Relaxed structures from a DFT study of a vacancy of Hf in HfZrO4 (Pc)

They can include metastable forms and reference structures, such as a clean host or a free molecule. Learned potentials proposed many of the starting structures, and made any amorphous part.

A periodic cell (Hf23O96Zr24, charge -4), relaxed in r2SCAN:
143
Lattice="-5.2808 -10.1022 5.078 -5.2348 5.0511 -10.1561 5.2962 -5.0511 -10.1561" pbc="T T T"
Zr -0.127 -1.266 -17.671
O -1.514 -5.037 -16.621
O -1.375 0.301 -16.489
O -0.758 -2.087 -16.013
Hf -2.408 -6.198 -15.223
Hf -2.365 -1.199 -15.25
O -3.872 -5.27 -13.983
O -3.829 -0.183 -13.983
O -1.188 0.208 -13.98
O -1.32 -4.905 -13.933
O -4.554 -7.932 -13.398
O -1.887 -7.271 -13.427
O -4.542 -2.898 -13.417
O -1.941 -2.122 -13.365
O 0.705 -2.943 -12.923
Zr -0.119 -6.13 -12.787
Zr -2.747 -8.92 -12.689
Zr -5.375 -6.221 -12.684
Zr -2.721 -3.899 -12.75
Zr 2.449 -3.907 -12.709
Zr -0.139 -1.221 -12.664
Zr -2.753 1.165 -12.726
O -4.002 -0.193 -11.45
O -4.026 -10.235 -11.413
O -1.383 -9.919 -11.414
O 1.262 -5.279 -11.377
O -3.979 -5.225 -11.418
O 3.896 -4.86 -11.423
O -1.347 -4.83 -11.406
O -1.382 0.201 -11.412
O -0.69 -7.233 -10.859
O -5.936 -2.183 -10.884
O -3.317 2.193 -10.912
O -3.321 -7.892 -10.844
O -5.922 -7.193 -10.82
O -3.301 -2.861 -10.828
O 2.035 -2.941 -10.657
O -0.676 -2.127 -10.736
Hf -2.457 -11.301 -10.167
Hf -5.078 -8.925 -10.16
Hf 0.197 -8.913 -10.163
Hf -2.403 -6.213 -10.163
Hf 2.843 -6.219 -10.159
Hf 0.221 -3.858 -10.175
Hf -5.058 1.17 -10.189
Hf -5.037 -3.848 -10.139
Hf -2.444 -1.158 -10.135
O -3.843 -10.321 -8.882
O -1.19 -9.892 -8.877
O 1.436 -5.257 -8.882
O -3.808 -5.241 -8.884
O -6.432 -4.866 -8.887
O 4.08 -4.873 -8.885
O -1.179 -4.849 -8.892
O -3.856 -0.167 -8.943
O -6.451 0.207 -8.932
O -1.187 0.181 -8.886
O 3.32 -7.232 -8.364
O -7.177 -2.203 -8.392
O -4.542 2.196 -8.431
O -1.947 -12.282 -8.345
O -4.561 -7.951 -8.316
O 0.682 -7.94 -8.336
O -7.186 -7.214 -8.338
O -1.94 -7.21 -8.324
O -4.564 -2.885 -8.302
O 0.682 -2.901 -8.28
O -1.95 -2.148 -8.295
Zr -0.16 -11.291 -7.62
Zr -2.781 -8.936 -7.62
Zr 2.5 -8.934 -7.6
Zr -5.403 -6.235 -7.617
Zr -0.134 -6.226 -7.628
Zr 2.493 -3.872 -7.637
Zr -8.024 -3.849 -7.599
Zr -2.782 -3.85 -7.595
Zr -0.151 -1.174 -7.606
Zr -5.393 -1.112 -7.547
Zr -2.843 1.186 -7.542
O -3.839 -0.387 -6.447
O -4.021 -10.31 -6.315
O 1.163 -10.277 -6.339
O -1.422 -9.919 -6.331
O -4.029 -5.26 -6.331
O -9.3 -5.249 -6.336
O 1.246 -5.239 -6.347
O -6.664 -4.883 -6.33
O -1.387 -4.87 -6.349
O -1.324 0.245 -6.327
O -3.271 2.308 -5.947
O -0.694 -12.285 -5.763
O -3.336 -7.926 -5.775
O 1.901 -7.927 -5.772
O -5.954 -7.253 -5.797
O -0.715 -7.237 -5.791
O -8.609 -2.863 -5.794
O 1.935 -2.85 -5.771
O -5.958 -2.223 -5.769
O -0.704 -2.178 -5.787
O -3.292 -2.941 -5.705
Hf 0.19 -14 -5.066
Hf -2.443 -11.291 -5.051
Hf -5.092 -8.946 -5.071
Hf 0.164 -8.931 -5.086
Hf -7.709 -6.248 -5.061
Hf -2.45 -6.222 -5.089
Hf -5.072 -3.877 -5.051
Hf 0.192 -3.868 -5.094
Hf -2.478 -1.131 -5.089
O -3.839 -10.302 -3.799
O -1.222 -9.902 -3.805
O -3.827 -5.271 -3.801
O -9.052 -5.206 -3.826
O -6.442 -4.884 -3.805
O -1.203 -4.866 -3.838
O -1.183 0.177 -3.827
O -3.771 -0.299 -3.728
O -4.558 -7.951 -3.253
O -7.156 -7.246 -3.298
O -1.933 -7.223 -3.272
O 0.706 -2.878 -3.28
O -1.937 -12.232 -3.19
O -4.583 -2.902 -3.231
O -1.905 -2.197 -3.24
Zr -0.143 -6.231 -2.569
Zr -2.78 -8.923 -2.536
Zr -5.42 -6.25 -2.527
Zr -2.8 -3.853 -2.545
Zr -0.159 -1.18 -2.546
O -4.012 -10.296 -1.255
O -1.387 -9.89 -1.251
O -4.038 -5.237 -1.254
O -1.4 -4.87 -1.292
O -3.336 -7.908 -0.72
O -5.928 -7.204 -0.666
O -3.339 -2.881 -0.687
O -0.725 -2.19 -0.731
Hf -2.447 -11.267 0
Hf -5.084 -8.927 -0.002
Hf -2.445 -6.215 0
O -3.826 -10.277 1.267
O -3.849 -5.256 1.27
O -4.594 -7.941 1.835
